Relaxed structures from a DFT study of interstitial Pd at the extrinsic stacking fault on (111) in Si (Fd-3m)

They can include metastable forms, forms that only their symmetry keeps from distorting, and reference structures, such as a clean host or a free molecule. Many lattices were held, and may come from another functional. Learned potentials proposed many of the starting structures, and made any amorphous part.

A periodic cell with the fault and a point defect at one site (1 Pd and 240 Si atoms), relaxed in r2SCAN:
241
Lattice="11.54 -6.6626 0 0 13.3252 0 0 0 31.4439" pbc="T T T"
Pd 1.922 -1.092 0.779
Si 5.773 -3.33 2.341
Si 9.616 -3.327 2.342
Si 7.696 0.003 2.342
Si 1.924 3.335 2.341
Si 5.772 3.335 2.342
Si 9.616 3.333 2.341
Si 0 6.664 2.342
Si 3.848 6.663 2.342
Si 7.692 6.666 2.342
Si 11.526 -6.652 2.353
Si 3.863 0.01 2.353
Si 1.924 9.98 2.354
Si 7.695 -4.439 3.127
Si 5.776 -1.112 3.128
Si 9.618 -1.108 3.127
Si 0.002 2.229 3.127
Si 3.846 2.228 3.127
Si 7.694 2.223 3.127
Si 11.535 2.221 3.128
Si 1.924 5.555 3.127
Si 5.771 5.555 3.127
Si 9.613 5.551 3.128
Si 3.854 8.883 3.128
Si 1.925 -1.11 3.233
Si 7.694 -4.439 5.483
Si 5.773 -1.108 5.484
Si 9.617 -1.107 5.483
Si -0.001 2.226 5.483
Si 3.848 2.226 5.484
Si 7.694 2.224 5.483
Si 1.924 5.555 5.483
Si 5.77 5.555 5.483
Si 9.614 5.555 5.484
Si -0.001 8.885 5.484
Si 3.849 8.885 5.484
Si 1.924 -1.107 5.558
Si 9.617 -5.549 6.268
Si 3.86 -2.225 6.284
Si 7.695 -2.218 6.27
Si 1.924 1.128 6.284
Si 5.771 1.114 6.268
Si 9.616 1.113 6.269
Si 0.001 4.446 6.269
Si 3.847 4.446 6.269
Si 7.693 4.444 6.27
Si 11.528 4.438 6.284
Si 1.924 7.776 6.267
Si 5.772 7.776 6.27
Si 9.617 -5.549 8.623
Si 3.852 -2.221 8.636
Si 7.695 -2.218 8.625
Si 1.923 1.12 8.636
Si 5.77 1.114 8.623
Si 9.616 1.113 8.625
Si 0 4.446 8.625
Si 3.847 4.446 8.625
Si 7.692 4.444 8.625
Si 11.535 4.442 8.636
Si 1.923 7.776 8.623
Si 5.771 7.776 8.625
Si 5.775 -3.331 9.414
Si 9.618 -3.328 9.408
Si -0.001 0.004 9.41
Si 3.848 0.004 9.41
Si 7.693 0.003 9.408
Si 1.924 3.34 9.414
Si 5.77 3.334 9.408
Si 9.612 3.332 9.414
Si 0 6.667 9.408
Si 3.847 6.667 9.408
Si 7.694 6.665 9.408
Si 1.924 9.996 9.41
Si 5.772 -3.329 11.765
Si 9.617 -3.328 11.761
Si -0.001 0.004 11.763
Si 3.847 0.004 11.763
Si 7.693 0.003 11.761
Si 1.923 3.337 11.765
Si 5.769 3.334 11.761
Si 9.614 3.333 11.765
Si 0 6.666 11.761
Si 3.847 6.666 11.761
Si 7.693 6.666 11.761
Si 1.923 9.997 11.762
Si 1.923 -1.107 12.548
Si 5.77 -1.107 12.549
Si 9.617 -1.107 12.548
Si 0 2.225 12.55
Si 3.847 2.225 12.549
Si 5.77 5.555 12.548
Si 9.616 5.555 12.55
Si 0 8.887 12.549
Si 3.847 8.887 12.549
Si 7.695 -4.439 12.55
Si 7.692 2.223 12.55
Si 1.923 5.558 12.551
Si 7.694 -4.439 14.923
Si 1.923 -1.106 14.921
Si 5.77 -1.107 14.922
Si 9.617 -1.107 14.921
Si 0 2.225 14.922
Si 3.847 2.225 14.922
Si 7.693 2.224 14.923
Si 1.923 5.557 14.923
Si 5.77 5.556 14.922
Si 9.616 5.556 14.922
Si 0 8.887 14.922
Si 3.847 8.887 14.922
Si 5.77 -3.328 15.709
Si 9.616 -3.327 15.709
Si 0 0.004 15.708
Si 3.847 0.004 15.708
Si 7.693 0.003 15.709
Si 1.923 3.335 15.709
Si 5.77 3.335 15.709
Si 9.616 3.335 15.709
Si 0 6.666 15.709
Si 3.847 6.666 15.709
Si 7.693 6.666 15.709
Si 1.923 9.998 15.708
Si 5.77 -3.327 18.059
Si 9.617 -3.327 18.059
Si 0 0.004 18.059
Si 3.847 0.004 18.058
Si 7.694 0.004 18.059
Si 1.924 3.335 18.059
Si 5.77 3.335 18.059
Si 9.617 3.335 18.059
Si 0 6.667 18.059
Si 3.847 6.666 18.059
Si 7.694 6.666 18.059
Si 1.924 9.998 18.058
Si 9.617 -5.548 18.846
Si 3.847 -2.217 18.844
Si 7.693 -2.217 18.845
Si 1.923 1.114 18.845
Si 5.77 1.114 18.845
Si 9.617 1.114 18.845
Si 0 4.446 18.845
Si 3.847 4.446 18.845
Si 7.693 4.446 18.845
Si 1.924 7.777 18.845
Si 5.77 7.777 18.845
Si 0.001 11.108 18.845
Si 9.617 -5.548 21.219
Si 3.846 -2.216 21.217
Si 7.694 -2.217 21.218
Si 1.924 1.113 21.217
Si 5.771 1.115 21.219
Si 9.618 1.115 21.218
Si 0 4.445 21.218
Si 3.847 4.445 21.218
Si 7.694 4.446 21.218
Si 1.924 7.777 21.218
Si 5.77 7.777 21.218
Si 0.001 11.109 21.217
Si 5.77 -3.326 22.004
Si 9.617 -3.327 22.006
Si 0.001 0.004 22.006
Si 3.847 0.004 22.006
Si 7.695 0.004 22.005
Si 1.924 3.334 22.004
Si 5.771 3.336 22.006
Si 9.619 3.336 22.004
Si 0.001 6.666 22.005
Si 3.847 6.666 22.005
Si 7.693 6.667 22.006
Si 1.924 9.998 22.006
Si 5.768 -3.326 24.355
Si 9.616 -3.327 24.358
Si 0 0.004 24.359
Si 3.848 0.004 24.359
Si 7.695 0.004 24.358
Si 1.924 3.332 24.356
Si 5.771 3.336 24.358
Si 9.62 3.337 24.356
Si 0 6.665 24.358
Si 3.847 6.665 24.358
Si 7.693 6.667 24.358
Si 1.924 9.997 24.359
Si 7.69 -4.435 25.137
Si 1.924 -1.107 25.142
Si 5.772 -1.105 25.141
Si 9.617 -1.107 25.144
Si -0.001 2.225 25.141
Si 3.849 2.225 25.141
Si 7.698 2.227 25.137
Si 1.924 5.552 25.138
Si 5.771 5.556 25.143
Si 9.616 5.557 25.141
Si 0.001 8.886 25.141
Si 3.847 8.886 25.141
Si 7.686 -4.433 27.49
Si 1.924 -1.107 27.497
Si 5.771 -1.106 27.495
Si 9.617 -1.107 27.499
Si 0 2.225 27.496
Si 3.848 2.225 27.496
Si 7.702 2.229 27.49
Si 1.924 5.547 27.491
Si 5.77 5.556 27.499
Si 9.617 5.557 27.496
Si 0.001 8.887 27.495
Si 3.847 8.886 27.495
Si 9.609 -5.543 28.266
Si 3.847 -2.217 28.277
Si 7.693 -2.215 28.283
Si 1.924 1.113 28.278
Si 5.78 1.119 28.266
Si 9.62 1.114 28.283
Si 0 4.444 28.283
Si 3.848 4.444 28.283
Si 7.695 4.447 28.283
Si 1.924 7.768 28.267
Si 5.769 7.777 28.283
Si 0.002 11.109 28.277
Si 9.557 -5.514 30.616
Si 3.863 -2.225 30.628
Si 7.689 -2.21 30.639
Si 11.539 -2.226 30.639
Si 1.923 1.129 30.628
Si 5.828 1.148 30.616
Si 9.626 1.116 30.639
Si 3.85 4.437 30.639
Si 11.526 4.439 30.628
Si 7.7 4.452 30.639
Si 1.923 7.713 30.617
Si 5.761 7.778 30.639
Si 11.455 -6.611 31.391
Si 5.774 -3.329 31.431
Si 9.608 -3.313 31.43
Si 7.711 0.005 31.429
Si 11.534 -0.011 31.429
Si 3.932 0.05 31.392
Si 1.924 3.336 31.431
Si 5.78 3.35 31.43
Si 9.616 3.334 31.431
Si 3.854 6.652 31.429
Si 7.677 6.667 31.429
Si 1.925 9.907 31.395

A periodic cell with the fault and a point defect at one site (1 Pd and 240 Si atoms), relaxed in r2SCAN:
241
Lattice="11.54 -6.6626 0 0 13.3252 0 0 0 31.4439" pbc="T T T"
Si 1.921 3.328 2.225
Si 9.611 -3.331 2.334
Si 3.845 -0.009 2.336
Si 7.693 -0.003 2.335
Si 11.534 -0.001 2.334
Si 5.774 3.331 2.335
Si 9.617 3.327 2.335
Si 3.852 6.66 2.334
Si 7.694 6.66 2.335
Si 1.924 9.989 2.335
Si 5.77 9.99 2.335
Si 0.001 13.316 2.335
Si 11.526 -4.452 3.107
Si 5.771 -1.115 3.12
Si 9.615 -1.113 3.121
Si 3.862 2.209 3.109
Si 7.695 2.217 3.12
Si 5.772 5.55 3.121
Si 9.616 5.547 3.12
Si 1.922 5.564 3.106
Si 0 8.881 3.12
Si 3.848 8.881 3.12
Si 7.691 8.88 3.12
Si 1.923 12.209 3.121
Pd 1.936 3.314 4.674
Si 11.461 -4.493 5.512
Si 5.78 -1.129 5.477
Si 9.614 -1.114 5.475
Si 3.934 2.166 5.516
Si 7.712 2.216 5.477
Si 11.535 2.229 5.476
Si 5.772 5.549 5.475
Si 9.609 5.533 5.476
Si 1.923 5.636 5.511
Si 3.855 8.893 5.476
Si 7.678 8.877 5.477
Si 1.923 12.208 5.475
Si 3.85 -2.217 6.266
Si 7.699 -2.233 6.266
Si 11.526 -2.218 6.277
Si 1.926 1.09 6.279
Si 5.832 1.071 6.291
Si 9.627 1.104 6.266
Si 3.862 4.442 6.278
Si 7.688 4.431 6.267
Si 11.538 4.444 6.266
Si 9.562 7.735 6.289
Si 1.926 7.83 6.288
Si 5.763 7.767 6.266
Si 7.695 -2.228 8.622
Si 1.924 1.106 8.629
Si 5.78 1.1 8.641
Si 9.62 1.105 8.623
Si 0.002 4.436 8.628
Si 3.847 4.436 8.629
Si 7.693 4.435 8.623
Si 1.925 7.777 8.638
Si 5.769 7.768 8.622
Si 9.61 7.763 8.639
Si 0 11.101 8.622
Si 3.848 11.101 8.622
Si 9.617 -3.336 9.41
Si 3.848 -0.006 9.41
Si 7.703 -0.009 9.416
Si 1.924 3.326 9.409
Si 5.772 3.326 9.41
Si 9.618 3.326 9.406
Si 0.001 6.658 9.409
Si 3.848 6.658 9.41
Si 7.687 6.654 9.415
Si 1.924 9.997 9.414
Si 5.771 9.989 9.406
Si 0.001 13.32 9.41
Si 9.617 -3.337 11.763
Si 3.849 -0.006 11.762
Si 7.699 -0.008 11.767
Si 1.925 3.326 11.762
Si 5.772 3.325 11.762
Si 9.618 3.326 11.76
Si 0.002 6.659 11.762
Si 3.848 6.659 11.762
Si 7.691 6.655 11.766
Si 1.925 9.993 11.766
Si 5.771 9.989 11.76
Si 0 13.319 11.763
Si 5.773 -1.117 12.549
Si 0.001 2.215 12.549
Si 3.849 2.215 12.548
Si 7.696 2.215 12.549
Si 1.925 5.548 12.548
Si 9.617 5.546 12.549
Si 0.002 8.879 12.549
Si 3.848 8.88 12.549
Si 7.694 8.878 12.549
Si 9.621 -1.117 12.552
Si 5.769 5.545 12.551
Si 1.925 12.212 12.551
Si 5.773 -1.116 14.922
Si 9.62 -1.116 14.924
Si 0.002 2.216 14.922
Si 3.849 2.216 14.921
Si 7.696 2.216 14.922
Si 1.925 5.548 14.921
Si 5.771 5.547 14.923
Si 9.618 5.547 14.922
Si 0.002 8.879 14.922
Si 3.849 8.879 14.922
Si 7.695 8.878 14.922
Si 1.926 12.211 14.924
Si 9.619 -3.337 15.709
Si 3.849 -0.005 15.709
Si 7.696 -0.005 15.709
Si 1.925 3.327 15.708
Si 5.772 3.326 15.709
Si 9.619 3.326 15.709
Si 0.002 6.658 15.709
Si 3.848 6.658 15.708
Si 7.695 6.657 15.709
Si 1.925 9.989 15.709
Si 5.772 9.989 15.709
Si 0.001 13.32 15.709
Si 9.619 -3.336 18.059
Si 3.849 -0.005 18.059
Si 7.696 -0.005 18.059
Si 1.926 3.327 18.059
Si 5.773 3.327 18.059
Si 9.619 3.327 18.059
Si 0.003 6.658 18.059
Si 3.849 6.658 18.059
Si 7.696 6.658 18.059
Si 1.926 9.989 18.059
Si 5.773 9.989 18.059
Si 0.003 13.32 18.059
Si 7.696 -2.226 18.845
Si 1.926 1.106 18.845
Si 5.772 1.106 18.845
Si 9.619 1.106 18.845
Si 0.003 4.437 18.845
Si 3.849 4.437 18.845
Si 7.696 4.437 18.845
Si 1.926 7.768 18.845
Si 5.773 7.768 18.845
Si 9.619 7.768 18.845
Si 0.003 11.099 18.845
Si 3.849 11.1 18.845
Si 7.696 -2.226 21.218
Si 1.926 1.106 21.218
Si 5.772 1.106 21.217
Si 9.619 1.106 21.218
Si 0.002 4.437 21.218
Si 3.849 4.437 21.218
Si 7.696 4.437 21.218
Si 1.926 7.768 21.217
Si 5.773 7.768 21.218
Si 9.62 7.768 21.217
Si 0.003 11.099 21.218
Si 3.849 11.099 21.218
Si 9.619 -3.336 22.005
Si 3.849 -0.005 22.005
Si 7.695 -0.004 22.004
Si 1.926 3.327 22.006
Si 5.773 3.327 22.005
Si 9.619 3.326 22.006
Si 0.002 6.658 22.005
Si 3.85 6.659 22.005
Si 7.697 6.658 22.004
Si 1.926 9.988 22.005
Si 5.773 9.989 22.006
Si 0.003 13.32 22.005
Si 9.618 -3.336 24.357
Si 3.848 -0.005 24.358
Si 7.693 -0.004 24.356
Si 1.925 3.326 24.358
Si 5.772 3.327 24.357
Si 9.618 3.326 24.359
Si 0.001 6.658 24.357
Si 3.849 6.658 24.357
Si 7.697 6.658 24.356
Si 1.925 9.987 24.356
Si 5.772 9.989 24.359
Si 0.002 13.32 24.357
Si 5.771 -1.115 25.142
Si 9.616 -1.114 25.137
Si 0.001 2.216 25.141
Si 3.849 2.216 25.141
Si 7.695 2.216 25.142
Si 1.926 5.548 25.14
Si 5.774 5.549 25.138
Si 9.62 5.547 25.142
Si 0.002 8.878 25.142
Si 3.849 8.878 25.142
Si 7.696 8.879 25.142
Si 1.926 12.207 25.138
Si 5.77 -1.115 27.497
Si 9.613 -1.113 27.49
Si 0 2.215 27.495
Si 3.849 2.215 27.495
Si 7.694 2.217 27.496
Si 1.925 5.548 27.494
Si 5.776 5.55 27.491
Si 9.619 5.547 27.496
Si 0.001 8.878 27.497
Si 3.848 8.878 27.497
Si 7.695 8.879 27.496
Si 1.925 12.204 27.491
Si 7.693 -2.225 28.28
Si 11.536 -2.222 28.269
Si 1.925 1.099 28.27
Si 5.772 1.106 28.283
Si 9.617 1.106 28.28
Si 3.854 4.44 28.27
Si 7.696 4.438 28.28
Si 1.925 7.768 28.282
Si 5.773 7.769 28.281
Si 9.618 7.768 28.282
Si 0.001 11.098 28.281
Si 3.848 11.098 28.281
Si 7.693 -2.224 30.635
Si 11.528 -2.218 30.621
Si 1.924 1.091 30.621
Si 5.771 1.106 30.638
Si 9.617 1.107 30.635
Si 3.86 4.445 30.622
Si 7.695 4.438 30.636
Si 1.924 7.769 30.638
Si 5.772 7.769 30.636
Si 9.617 7.768 30.637
Si 0.001 11.099 30.636
Si 3.847 11.099 30.636
Si 1.924 3.326 31.345
Si 9.615 -3.336 31.422
Si 3.849 -0.006 31.423
Si 7.694 -0.004 31.423
Si 5.773 3.327 31.423
Si 9.617 3.327 31.423
Si 0 6.66 31.422
Si 3.849 6.66 31.422
Si 7.694 6.658 31.423
Si 1.924 9.99 31.423
Si 5.771 9.99 31.423
Si -0.001 13.319 31.422

A periodic cell with the fault and a point defect at one site (1 Pd and 240 Si atoms), relaxed in r2SCAN:
241
Lattice="11.54 -6.6626 0 0 13.3252 0 0 0 31.4439" pbc="T T T"
Si 5.771 -3.332 2.338
Si 9.618 -3.332 2.339
Si 0.001 -0.001 2.339
Si 3.847 0 2.338
Si 7.694 -0.001 2.338
Si 1.924 3.331 2.338
Si 5.77 3.33 2.339
Si 9.617 3.331 2.338
Si 0.001 6.662 2.338
Si 3.847 6.662 2.338
Si 7.694 6.662 2.338
Si 1.924 9.994 2.339
Si 7.695 -4.442 3.121
Si 1.924 -1.11 3.123
Si 5.771 -1.111 3.122
Si 9.618 -1.111 3.121
Si 0.001 2.22 3.123
Si 3.847 2.22 3.123
Si 7.694 2.221 3.121
Si 1.924 5.552 3.122
Si 5.771 5.551 3.121
Si 9.618 5.552 3.122
Si 0.001 8.883 3.121
Si 3.847 8.883 3.121
Si 7.694 -4.442 5.475
Si 1.924 -1.11 5.477
Si 5.77 -1.11 5.476
Si 9.617 -1.111 5.475
Si 0.001 2.22 5.477
Si 3.847 2.22 5.477
Si 7.694 2.221 5.475
Si 1.924 5.551 5.476
Si 5.771 5.551 5.475
Si 9.618 5.552 5.476
Si 0.001 8.883 5.475
Si 3.847 8.883 5.475
Si 9.617 -5.552 6.26
Si 3.847 -2.222 6.26
Si 7.694 -2.221 6.259
Si 1.924 1.11 6.263
Si 5.771 1.111 6.26
Si 9.618 1.11 6.256
Si 0 4.442 6.26
Si 3.848 4.442 6.26
Si 7.695 4.442 6.259
Si 1.924 7.772 6.259
Si 5.771 7.772 6.256
Si 0.001 11.104 6.26
Si 9.616 -5.551 8.614
Si 3.847 -2.222 8.614
Si 7.694 -2.221 8.613
Si 1.924 1.111 8.618
Si 5.772 1.111 8.614
Si 9.617 1.111 8.609
Si -0.001 4.442 8.614
Si 3.848 4.442 8.614
Si 7.694 4.442 8.613
Si 1.924 7.773 8.613
Si 5.771 7.773 8.609
Si 0.001 11.104 8.614
Si 9.616 -3.33 9.399
Si 3.85 -0.001 9.398
Si 7.696 0.001 9.395
Si 1.924 3.334 9.397
Si 5.772 3.332 9.399
Si 9.617 3.33 9.395
Si -0.001 6.664 9.395
Si 3.849 6.664 9.395
Si 7.692 6.663 9.395
Si 11.539 6.662 9.398
Si 1.924 9.993 9.399
Si 5.771 9.992 9.395
Si 3.849 0 11.749
Si 7.699 0.001 11.747
Si 11.537 0.005 11.747
Si 1.924 3.334 11.749
Si 9.614 3.327 11.748
Si 3.85 6.668 11.747
Si 7.688 6.663 11.748
Si 11.538 6.662 11.749
Si 5.773 9.989 11.747
Si 9.618 -3.332 11.752
Si 5.769 3.331 11.752
Si 1.923 9.997 11.752
Si 7.696 -4.444 12.541
Si 1.924 -1.106 12.532
Si 5.778 -1.115 12.524
Si 9.62 -1.111 12.541
Si 0.003 2.22 12.532
Si 3.844 2.22 12.532
Si 7.692 2.219 12.541
Si 9.61 5.548 12.526
Si 1.924 5.562 12.526
Si 5.768 5.552 12.541
Si 0 8.887 12.541
Si 3.847 8.887 12.541
Si 11.524 -4.431 14.902
Si 5.829 -1.143 14.893
Si 9.625 -1.111 14.916
Si 3.863 2.229 14.902
Si 7.689 2.216 14.915
Si 11.537 2.228 14.916
Si 9.566 5.522 14.895
Si 1.926 5.615 14.895
Si 5.764 5.552 14.916
Si 3.849 8.892 14.915
Si 7.697 8.877 14.915
Si 1.926 12.198 14.902
Si 9.611 -3.329 15.709
Si 3.929 -0.047 15.67
Si 7.711 0.001 15.708
Si 11.534 0.013 15.708
Si 5.773 3.334 15.709
Si 9.609 3.319 15.709
Si 1.922 3.418 15.674
Si 11.467 6.623 15.674
Si 3.856 6.677 15.708
Si 7.68 6.662 15.709
Si 1.922 9.991 15.709
Si 5.778 9.98 15.709
Pd 1.94 1.104 16.537
Si 5.772 -3.331 18.061
Si 9.615 -3.33 18.06
Si 3.858 -0.006 18.076
Si 7.695 0 18.061
Si 1.922 3.346 18.078
Si 5.771 3.333 18.06
Si 9.615 3.331 18.061
Si 0 6.666 18.061
Si 3.847 6.666 18.061
Si 7.692 6.663 18.061
Si 11.53 6.658 18.078
Si 1.923 9.994 18.06
Si 9.612 -5.548 18.85
Si 7.693 -2.22 18.849
Si 11.534 -2.217 18.85
Si 5.774 1.114 18.849
Si 9.617 1.112 18.848
Si 3.851 4.445 18.849
Si 7.693 4.442 18.849
Si 1.923 7.774 18.849
Si 5.77 7.774 18.848
Si 0 11.1 18.85
Si 3.846 11.1 18.849
Si 1.922 1.113 18.974
Si 9.614 -5.548 21.224
Si 7.693 -2.22 21.223
Si 11.536 -2.219 21.224
Si 5.774 1.114 21.224
Si 9.617 1.111 21.223
Si 3.851 4.443 21.223
Si 7.695 4.443 21.223
Si 1.924 7.773 21.223
Si 5.77 7.774 21.223
Si 0.002 11.102 21.224
Si 3.846 11.101 21.224
Si 1.925 1.111 21.317
Si 5.771 -3.331 22.013
Si 9.615 -3.329 22.015
Si 3.863 -0.008 22.029
Si 7.695 0.001 22.013
Si 1.924 3.35 22.029
Si 5.773 3.333 22.015
Si 9.618 3.332 22.013
Si 0.001 6.664 22.013
Si 3.847 6.664 22.012
Si 7.694 6.664 22.013
Si 11.526 6.656 22.029
Si 1.924 9.993 22.015
Si 5.771 -3.331 24.366
Si 9.616 -3.33 24.368
Si 3.854 -0.003 24.379
Si 7.695 0 24.366
Si 1.924 3.339 24.379
Si 5.772 3.332 24.368
Si 9.617 3.331 24.366
Si 0.001 6.664 24.366
Si 3.847 6.664 24.366
Si 7.693 6.663 24.366
Si 11.534 6.66 24.379
Si 1.924 9.994 24.368
Si 7.694 -4.442 25.151
Si 1.924 -1.111 25.152
Si 5.776 -1.113 25.157
Si 9.618 -1.109 25.151
Si 0 2.222 25.152
Si 3.849 2.222 25.152
Si 7.694 2.221 25.151
Si 9.612 5.55 25.157
Si 1.924 5.559 25.157
Si 5.77 5.553 25.151
Si 0 8.884 25.151
Si 3.848 8.884 25.151
Si 7.694 -4.442 27.505
Si 1.924 -1.111 27.506
Si 5.774 -1.112 27.509
Si 9.618 -1.11 27.505
Si 0 2.221 27.506
Si 3.848 2.221 27.506
Si 7.694 2.221 27.505
Si 1.924 5.555 27.509
Si 5.771 5.553 27.505
Si 9.615 5.551 27.509
Si 0 8.884 27.505
Si 3.848 8.884 27.505
Si 9.617 -5.552 28.29
Si 3.848 -2.221 28.29
Si 7.697 -2.222 28.291
Si 1.925 1.111 28.289
Si 5.772 1.11 28.29
Si 9.618 1.111 28.289
Si 0.001 4.442 28.289
Si 3.848 4.442 28.289
Si 7.692 4.441 28.291
Si 1.924 7.776 28.291
Si 5.771 7.773 28.29
Si 0.001 11.104 28.29
Si 9.618 -5.553 30.644
Si 3.848 -2.221 30.644
Si 7.695 -2.222 30.645
Si 1.924 1.11 30.643
Si 5.771 1.11 30.644
Si 9.617 1.11 30.644
Si 0.001 4.442 30.644
Si 3.847 4.441 30.644
Si 7.693 4.441 30.645
Si 1.924 7.774 30.645
Si 5.771 7.773 30.644
Si 0.001 11.104 30.644
Si 5.771 -3.332 31.428
Si 9.619 -3.332 31.429
Si 0.001 0 31.428
Si 3.848 0 31.428
Si 7.694 0 31.428
Si 1.924 3.331 31.428
Si 5.77 3.331 31.429
Si 9.617 3.331 31.428
Si 0.001 6.663 31.428
Si 3.848 6.663 31.428
Si 7.694 6.662 31.428
Si 1.924 9.995 31.429
